Relaxed surfaces of NiSb (P63/mmc)

Miller indices refer to the conventional cell with roughly a = 3.9 Å, c = 5.1 Å. A slab's termination, or an adsorbate's site, needn't be the most stable one. Unless it was free, the lattice is the bulk crystal's, which may come from another functional.

A (20-21) slab (28 Ni and 28 Sb atoms), relaxed in PBEsol:
56
Lattice="7.8304 0 0 1.9576 10.6941 0 0 0 25.535" pbc="T T F"
Sb 1.944 3.939 7.39
Sb 5.902 3.937 7.388
Ni 7.843 2.404 8.102
Ni 3.925 2.48 8.115
Sb 5.756 0.79 8.304
Sb 2.103 0.801 8.369
Ni 3.916 4.808 8.821
Ni 7.84 4.792 8.825
Sb 1.959 8.583 8.824
Sb 5.877 8.635 8.856
Ni 7.831 0.372 9.58
Ni 3.913 7.179 9.666
Ni 7.84 7.169 9.664
Sb 5.874 5.649 10.134
Sb 1.965 5.629 10.169
Ni 3.933 9.59 10.315
Ni 7.821 9.577 10.319
Sb 3.897 2.829 10.523
Sb 7.841 2.881 10.516
Ni 5.877 1.277 11.044
Ni 1.939 1.271 11.134
Sb 5.877 10.428 11.781
Ni 5.867 3.758 11.934
Ni 1.959 3.726 11.972
Sb 1.954 10.415 11.957
Sb 3.909 7.718 12.116
Sb 7.838 7.711 12.111
Ni 5.871 6.154 12.747
Ni 1.959 6.125 12.788
Sb 3.921 4.56 13.419
Sb 7.823 4.568 13.424
Sb 5.876 1.864 13.578
Ni 1.963 8.521 13.601
Ni 5.871 8.552 13.564
Sb 1.954 1.85 13.754
Ni 3.934 0.313 14.401
Ni 7.826 0.307 14.491
Sb 3.933 9.45 15.012
Sb 7.82 9.398 15.019
Ni 3.898 2.689 15.22
Ni 7.84 2.701 15.216
Sb 1.956 6.63 15.401
Sb 5.865 6.65 15.366
Ni 3.917 5.1 15.869
Ni 7.821 5.11 15.871
Ni 5.872 1.212 15.955
Sb 1.954 3.643 16.679
Sb 5.871 3.696 16.711
Ni 3.915 7.47 16.714
Ni 7.821 7.487 16.71
Sb 3.77 0.783 17.166
Sb 7.947 0.795 17.231
Ni 3.906 9.798 17.42
Ni 7.818 9.874 17.433
Sb 1.929 8.341 18.147
Sb 5.886 8.339 18.145

A (20-21) slab (14 Ni and 14 Sb atoms), relaxed in PBEsol with the first 9 atoms held:
28
Lattice="3.9152 0 0 1.9576 10.6941 0 0 0 25.401" pbc="T T F"
Ni 1.958 1.33 11.16
Sb 1.958 10.463 11.83
Ni 1.958 3.734 11.964
Sb 3.915 7.7 12.098
Ni 1.958 6.139 12.768
Sb 3.915 4.579 13.437
Ni 1.958 8.544 13.571
Sb 1.958 1.815 13.705
Ni 3.915 0.255 14.375
Sb 1.958 3.952 7.374
Ni 1.958 10.665 7.525
Ni 3.915 2.445 8.089
Sb 1.958 0.882 8.597
Ni 3.915 4.774 8.824
Sb 1.958 8.604 8.806
Ni 3.915 7.171 9.632
Sb 1.958 5.633 10.158
Ni 3.915 9.59 10.356
Sb 3.915 2.883 10.547
Sb 3.915 9.432 14.987
Ni 3.915 2.68 15.212
Sb 1.958 6.647 15.396
Ni 3.915 5.119 15.877
Sb 1.958 3.648 16.652
Ni 3.915 7.525 16.707
Sb 3.915 0.747 16.96
Ni 3.915 9.897 17.39
Sb 1.958 8.38 18.138

A (21-30) slab (18 Ni and 18 Sb atoms), relaxed in PBEsol:
36
Lattice="5.0712 0 0 0 10.3586 0 0 0 25.8139" pbc="T T F"
Sb 1.339 7.761 7.447
Sb 3.875 5.958 7.905
Ni 0.028 3.828 8.626
Ni 2.651 3.828 8.626
Sb 1.339 1.742 8.691
Ni 1.339 9.669 9.051
Sb 3.875 9.663 9.163
Ni 0.064 7.434 9.696
Ni 2.614 7.433 9.695
Sb 1.339 5.263 10.146
Sb 3.875 2.91 10.576
Ni 0.103 0.742 10.946
Ni 2.576 0.742 10.946
Sb 1.339 8.861 11.482
Sb 3.875 6.677 11.823
Ni 0.075 4.449 12.255
Ni 2.603 4.449 12.255
Sb 1.339 2.216 12.731
Sb 3.875 0.004 13.083
Ni 0.068 8.129 13.559
Ni 2.611 8.129 13.559
Sb 1.339 5.902 13.991
Sb 3.875 3.717 14.332
Ni 0.04 1.478 14.868
Ni 2.638 1.478 14.868
Sb 1.339 9.669 15.238
Sb 3.875 7.316 15.668
Ni 0.079 5.145 16.119
Ni 2.6 5.144 16.118
Sb 1.339 2.916 16.651
Ni 3.875 2.91 16.763
Sb 3.875 0.477 17.123
Ni 0.115 8.751 17.188
Ni 2.563 8.751 17.188
Sb 1.34 6.62 17.909
Sb 3.875 4.818 18.367

A (10-10) slab (10 Ni and 10 Sb atoms), relaxed in PBEsol:
20
Lattice="3.9152 0 0 0 5.0712 0 0 0 30.1031" pbc="T T F"
Sb 0 3.803 7.243
Ni 1.958 2.564 8.378
Ni 1.958 5.043 8.378
Sb 0 1.268 9.308
Sb 1.958 3.803 10.587
Ni 0 0.011 11.668
Ni 0 2.525 11.668
Sb 1.958 1.268 12.792
Sb 0 3.803 13.913
Ni 1.958 0 15.052
Ni 1.958 2.536 15.052
Sb 0 1.268 16.19
Sb 1.958 3.803 17.311
Ni 0 2.546 18.435
Ni 0 5.061 18.435
Sb 1.958 1.268 19.516
Sb 0 3.803 20.795
Ni 1.958 0.028 21.725
Ni 1.958 2.507 21.725
Sb 0 1.268 22.86

A (10-12) slab (14 Ni and 14 Sb atoms), relaxed in PBEsol:
28
Lattice="3.9152 0 0 0 8.4678 0 0 0 27.1404" pbc="T T F"
Sb 1.958 8.205 7.122
Ni 0 1.371 7.589
Sb 1.958 3.114 7.652
Ni 1.958 5.68 7.665
Sb 0 5.588 9.134
Ni 0 3.027 9.479
Ni 1.958 7.307 9.582
Sb 0 0.444 9.861
Sb 1.958 2.885 11.132
Ni 0 4.551 11.519
Ni 1.958 0.328 11.592
Sb 1.958 6.214 11.884
Sb 0 0.177 13.268
Ni 1.958 1.84 13.57
Ni 0 6.074 13.57
Sb 0 3.503 13.872
Sb 1.958 5.934 15.256
Ni 1.958 3.352 15.549
Ni 0 7.597 15.622
Sb 1.958 0.795 16.008
Sb 0 3.236 17.28
Ni 1.958 4.842 17.559
Ni 0 0.653 17.661
Sb 0 6.56 18.006
Sb 1.958 0.566 19.488
Ni 1.958 6.468 19.475
Ni 0 2.309 19.552
Sb 1.958 3.943 20.018

A (11-23) slab (18 Ni and 18 Sb atoms), relaxed in PBEsol with the first 14 atoms held:
36
Lattice="6.7813 0 0 3.3907 7.7593 0 0 0 25.4748" pbc="T T F"
Ni 3.391 6.453 10.658
Sb 2.26 4.143 10.978
Ni 3.391 1.833 11.298
Sb 7.912 7.282 11.618
Ni 6.781 4.971 11.938
Sb 5.651 2.661 12.258
Ni 6.781 0.351 12.577
Sb 4.521 5.8 12.897
Ni 3.391 3.49 13.217
Sb 2.26 1.18 13.537
Ni 6.781 6.629 13.857
Sb 7.912 4.318 14.177
Ni 6.781 2.008 14.497
Sb 9.042 7.457 14.816
Sb 2.143 0.434 7.227
Ni 6.936 6.177 7.676
Sb 7.935 3.855 7.788
Ni 6.904 1.579 8.207
Sb 9.172 7.056 8.325
Ni 3.341 4.683 8.826
Sb 4.524 2.427 8.879
Ni 3.416 0.179 9.436
Sb 5.616 5.544 9.618
Ni 6.792 3.285 10.085
Sb 1.166 0.972 10.36
Ni 3.342 5.111 15.133
Sb 4.563 2.852 15.529
Ni 3.355 0.47 15.733
Sb 5.458 5.963 16.285
Ni 6.866 3.706 16.363
Ni 7.847 5.983 16.416
Sb 1.024 1.37 16.82
Ni 3.291 6.896 17.043
Ni 3.254 2.203 17.483
Sb 2.497 4.51 17.701
Sb 4.634 0.236 18.026

A (21-31) slab (36 Ni and 36 Sb atoms), relaxed in PBEsol:
72
Lattice="8.4678 0 0 -0.6433 12.7972 0 0 0 25.4624" pbc="T T F"
Sb 3.717 4.774 7.705
Sb 6.783 10.286 7.733
Sb 3.38 11.113 7.669
Sb 7.218 4.131 7.933
Ni 1.204 4.491 8.036
Ni 0.867 10.831 7.988
Ni 2.748 2.62 8.537
Ni 2.397 8.946 8.529
Sb 1.772 0.39 8.84
Sb 6.713 1.08 8.774
Sb 6.446 7.38 8.851
Sb 1.284 6.744 8.976
Ni 4.258 0.572 9.065
Ni 3.882 6.954 9.088
Ni 7.58 11.946 9.387
Ni 5.112 11.419 9.54
Ni 5.482 5.071 9.592
Sb 1.035 3.402 10.197
Sb 0.73 9.807 10.188
Sb 4.438 2.807 10.319
Ni 6.967 3.174 10.324
Sb 4.103 9.184 10.301
Ni 6.649 9.591 10.291
Ni 8.405 1.186 10.91
Ni -0.366 7.587 10.882
Sb 3.455 12.362 11.349
Ni 1.228 5.687 11.4
Sb 3.788 5.965 11.379
Ni 0.893 12.09 11.371
Sb 7.096 5.364 11.634
Sb 6.726 11.749 11.71
Ni 2.755 3.706 12.11
Ni 2.402 10.117 12.108
Sb 6.476 8.537 12.639
Ni 4.234 1.797 12.731
Sb 6.793 2.15 12.661
Ni 3.912 8.195 12.731
Sb 1.675 1.443 12.801
Sb 1.349 7.854 12.823
Ni 5.423 6.274 13.355
Ni 5.07 12.684 13.353
Sb 1.098 4.641 13.753
Sb 0.729 11.027 13.829
Sb 4.369 4.029 14.113
Ni 6.932 4.301 14.092
Sb 4.037 10.426 14.084
Ni 6.597 10.704 14.063
Ni 0.063 2.407 14.552
Ni -0.277 8.804 14.58
Ni 1.5 0.419 15.138
Sb 4.029 0.787 15.143
Ni 1.175 6.799 15.172
Sb 3.721 7.206 15.162
Sb 7.433 0.192 15.265
Sb 7.094 6.584 15.275
Ni 2.712 4.971 15.923
Ni 2.342 11.32 15.871
Ni 0.244 4.445 16.075
Ni 4.209 3.021 16.397
Ni 3.942 9.437 16.375
Sb 6.54 9.647 16.487
Sb 6.696 3.204 16.622
Sb 1.378 9.01 16.611
Sb 1.755 2.513 16.688
Ni 5.72 0.974 16.925
Ni 5.427 7.445 16.934
Ni 6.62 11.899 17.427
Ni 6.958 5.559 17.474
Sb 0.606 12.26 17.529
Sb 1.042 6.105 17.73
Sb 4.445 5.278 17.793
Sb 4.108 11.617 17.757
